Relaxed point defects in Al2BiP (I-42d)

Each is one defect in a periodic cell, named by the atoms that it adds and removes. Nearby atoms may have rearranged, and its site needn't be the most stable one. Unless it was free, the lattice is the bulk crystal's, which may come from another functional.

One interstitial F atom (Al24Bi12FP12, charge -1), loosely relaxed in r2SCAN+rVV10:
49
Lattice="2.9507 -8.8521 -5.8252 2.9507 8.8521 -5.8252 8.8521 -2.9507 5.8252" pbc="T T T"
Bi 5.933 -0.028 -11.614
Bi 5.93 -2.969 -8.708
P 8.863 0.008 -8.712
Al 7.403 -1.196 -7.257
Al 4.474 1.189 -7.277
Al 4.447 -4.686 -7.192
P 5.941 -5.894 -5.803
Bi 8.881 -2.958 -5.81
Bi 2.96 -2.902 -5.812
P 5.927 -0.008 -5.814
P 11.803 0.012 -5.796
Bi 3.065 2.966 -5.82
Al 4.748 -7.373 -4.367
Al 7.126 1.484 -4.378
Al 4.772 4.441 -4.36
Al 7.138 -4.445 -4.327
Al 13.015 -4.43 -4.329
Al 10.618 -1.462 -4.345
Al 4.694 -1.426 -4.329
Bi 8.971 -5.979 -3.02
Bi 2.855 0.105 -3.028
Bi 2.984 -5.895 -2.921
P 5.899 -2.946 -2.937
P 11.821 -2.94 -2.897
Bi 8.863 0.013 -2.9
P 5.938 2.953 -2.906
Al 7.435 -7.629 -1.482
Al 10.305 -4.164 -1.496
Al 4.45 -4.123 -1.455
Al 1.529 -1.72 -1.485
Al 4.381 1.767 -1.511
Al 10.333 -10.062 -1.372
Al 7.342 -1.752 -1.447
Al 10.39 1.77 -1.443
Al 7.414 4.145 -1.444
Bi 5.934 -5.888 -0.014
P 8.843 -2.985 -0.039
P 2.972 -2.935 -0.005
Bi 5.806 0.017 -0.03
P 8.902 2.985 -0.002
F 8.856 0.001 0.305
Al 9.866 -1.26 1.3
Al 7.847 1.262 1.307
Al 10.067 -7.356 1.461
Al 7.685 -4.412 1.459
Al 4.131 -1.459 1.464
P 8.883 -5.879 2.908
Bi 5.919 -2.927 2.916
P 8.865 0.002 3.096

One interstitial F atom (Al24Bi12FP12, atomic moments summing to 0.6 μB), loosely relaxed in r2SCAN+rVV10:
49
Lattice="2.9507 -8.8521 -5.8252 2.9507 8.8521 -5.8252 8.8521 -2.9507 5.8252" pbc="T T T"
Bi 5.93 -0.016 -11.61
Bi 5.929 -2.967 -8.712
P 8.862 0.001 -8.714
Al 7.414 -1.206 -7.263
Al 4.484 1.163 -7.296
Al 4.453 -4.674 -7.188
P 5.934 -5.879 -5.786
Bi 8.886 -2.961 -5.809
Bi 2.964 -2.901 -5.792
P 5.949 -0.006 -5.826
P 11.792 0.013 -5.787
Bi 3.077 2.918 -5.812
Al 4.747 -7.374 -4.358
Al 4.742 -1.439 -4.352
Al 7.128 1.49 -4.382
Al 4.766 4.46 -4.376
Al 7.153 -4.442 -4.328
Al 13.012 -4.437 -4.33
Al 10.617 -1.47 -4.346
Bi 8.954 -5.995 -2.998
Bi 2.96 0.12 -2.972
Bi 2.975 -5.891 -2.924
P 5.917 -2.956 -2.929
P 11.819 -2.95 -2.905
Bi 8.863 0.005 -2.904
P 5.959 2.982 -2.919
Al 7.423 -7.648 -1.474
Al 10.327 -4.176 -1.493
Al 4.449 -4.13 -1.469
Al 1.48 -1.712 -1.492
Al 4.411 1.866 -1.492
Al 7.428 4.171 -1.455
Al 10.316 -10.056 -1.359
Al 7.358 -1.76 -1.447
Al 10.364 1.757 -1.435
Bi 5.77 -0.002 -0.059
Bi 5.929 -5.89 -0.023
P 8.855 -3.003 -0.02
P 2.968 -2.926 -0.04
P 8.898 2.986 -0.002
F 8.817 -0.002 0.308
Al 9.823 -1.245 1.296
Al 7.837 1.274 1.3
Al 10.058 -7.36 1.461
Al 7.668 -4.428 1.459
Al 4.107 -1.468 1.459
P 8.864 -5.9 2.917
Bi 5.931 -2.909 2.902
P 8.859 0.002 3.114

One interstitial F atom (Al64Bi32FP32, charge +1), loosely relaxed in r2SCAN+rVV10:
129
Lattice="0 -11.8027 -11.6503 -11.8027 0 -11.6503 11.8027 0 -11.6503" pbc="T T T"
P 2.936 -11.801 -32.019
Al -1.45 -10.645 -30.593
Bi -2.925 -8.869 -29.143
Bi 2.92 -8.853 -29.123
Al 1.199 -10.408 -27.713
Al -4.704 -10.312 -27.678
Al -1.169 -7.391 -27.692
P -0.01 -8.936 -26.267
P 5.916 -8.875 -26.187
Bi -2.9 -5.925 -26.201
Bi 2.873 -5.798 -26.171
Al -1.428 -4.073 -24.871
Al -1.484 -10.069 -24.751
Al 4.488 -10.136 -24.76
Al -7.377 -10.005 -24.775
Al 1.584 -7.95 -24.848
Al -4.426 -7.658 -24.76
Bi 0.595 -5.693 -23.839
Bi -5.888 -11.766 -23.33
P -2.976 -8.876 -23.306
P 3.043 -8.93 -23.293
P 8.859 -8.856 -23.293
P -8.846 -8.845 -23.291
Bi -5.89 -5.902 -23.294
P -2.885 -3.011 -23.294
F -1.448 -6.04 -22.659
Al 1.763 -10.353 -21.86
Al 7.692 -10.36 -21.852
Al 4.179 -7.376 -21.855
Al 1.934 -4.368 -21.852
Al -1.731 -1.489 -21.864
Al -10.032 -10.326 -21.842
Al -4.15 -10.339 -21.84
Al -7.66 -7.37 -21.838
Al -4.123 -4.46 -21.823
Al -2.013 -7.398 -21.735
Bi 0.011 -8.737 -20.509
Bi -0.008 -3.06 -20.451
P -2.934 -11.784 -20.393
P 2.96 -11.796 -20.392
Bi -5.921 -8.869 -20.372
Bi 5.928 -8.871 -20.408
P -8.85 -5.902 -20.381
P 3.01 -5.902 -20.385
Bi -5.892 -2.968 -20.388
P -2.925 -0.031 -20.392
P -3.099 -5.928 -20.228
Al -1.452 -10.523 -19.012
Al 1.481 -7.056 -18.952
Al 1.474 -1.274 -18.975
Al -7.379 -10.626 -18.914
Al 4.442 -10.609 -18.942
Al -10.342 -7.08 -18.942
Al 7.393 -7.102 -18.943
Al -1.493 -4.759 -18.91
Al -7.379 -4.715 -18.928
Al 4.484 -4.71 -18.928
Al -4.425 -1.194 -18.939
Al -4.553 -7.123 -18.801
P 5.914 -11.794 -17.481
P 0.006 -11.715 -17.539
Bi -2.947 -8.859 -17.462
Bi 2.966 -8.824 -17.513
P 0.009 -5.907 -17.462
P 5.95 -5.901 -17.471
Bi -2.955 -2.963 -17.483
Bi 2.97 -2.977 -17.48
P 0.01 -0.075 -17.512
P 5.907 -0.006 -17.466
P -6.005 -5.896 -17.364
Al 1.2 -10.277 -16.054
Al -10.651 -4.348 -16.086
Al -4.702 -10.34 -16.015
Al -7.142 -7.447 -15.953
Al -1.179 -7.385 -16.013
Al 4.724 -7.366 -16.041
Al -4.711 -4.42 -16.002
Al 1.199 -4.427 -16.014
Al 7.14 -4.429 -16.014
Al -7.079 -1.459 -16.028
Al -1.186 -1.508 -16.024
Al 4.745 -1.515 -16.028
Bi 2.968 -11.753 -14.607
P 0.011 -8.85 -14.557
P 5.911 -8.831 -14.58
Bi -2.946 -5.905 -14.567
Bi 2.963 -5.906 -14.567
P 0.005 -2.962 -14.556
P 5.932 -2.978 -14.557
P -5.882 -2.922 -14.566
Bi -2.941 -0.001 -14.586
Bi 2.97 -0.044 -14.58
Bi 8.856 -0.007 -14.558
Al -1.477 -10.036 -13.113
Al -4.404 -7.667 -13.106
Al 1.49 -7.661 -13.107
Al -7.333 -4.076 -13.087
Al -1.48 -4.144 -13.105
Al 4.434 -4.148 -13.107
Al 1.493 -1.786 -13.109
Al 7.439 -1.821 -13.109
Al -10.296 -1.699 -13.142
Al -4.402 -1.746 -13.107
Bi 0.01 -11.792 -11.655
Bi -5.894 -5.895 -11.67
Bi 0.004 -5.904 -11.654
P -8.788 -2.843 -11.662
Bi 0.008 -0.02 -11.661
P 2.961 -2.963 -11.643
P -2.947 -2.948 -11.647
Bi 5.955 -0.071 -11.642
Al -1.759 -7.369 -10.196
Al -4.138 -4.422 -10.198
Al 1.764 -4.437 -10.196
Al -1.761 -1.47 -10.195
Al 4.143 -1.486 -10.188
Al -7.619 -1.396 -10.185
Bi -0.001 -8.855 -8.74
P -2.95 -5.897 -8.743
Bi -5.888 -2.925 -8.748
Bi 0.007 -2.945 -8.746
Al -1.472 -4.703 -7.298
Al -4.414 -1.168 -7.288
Al 1.465 -1.163 -7.3
Bi 2.963 -2.917 -5.852
P -0.004 -5.891 -5.832
Bi -2.938 -2.933 -5.839
Al -1.19 -1.388 -4.45
P 0.018 -2.836 -2.993
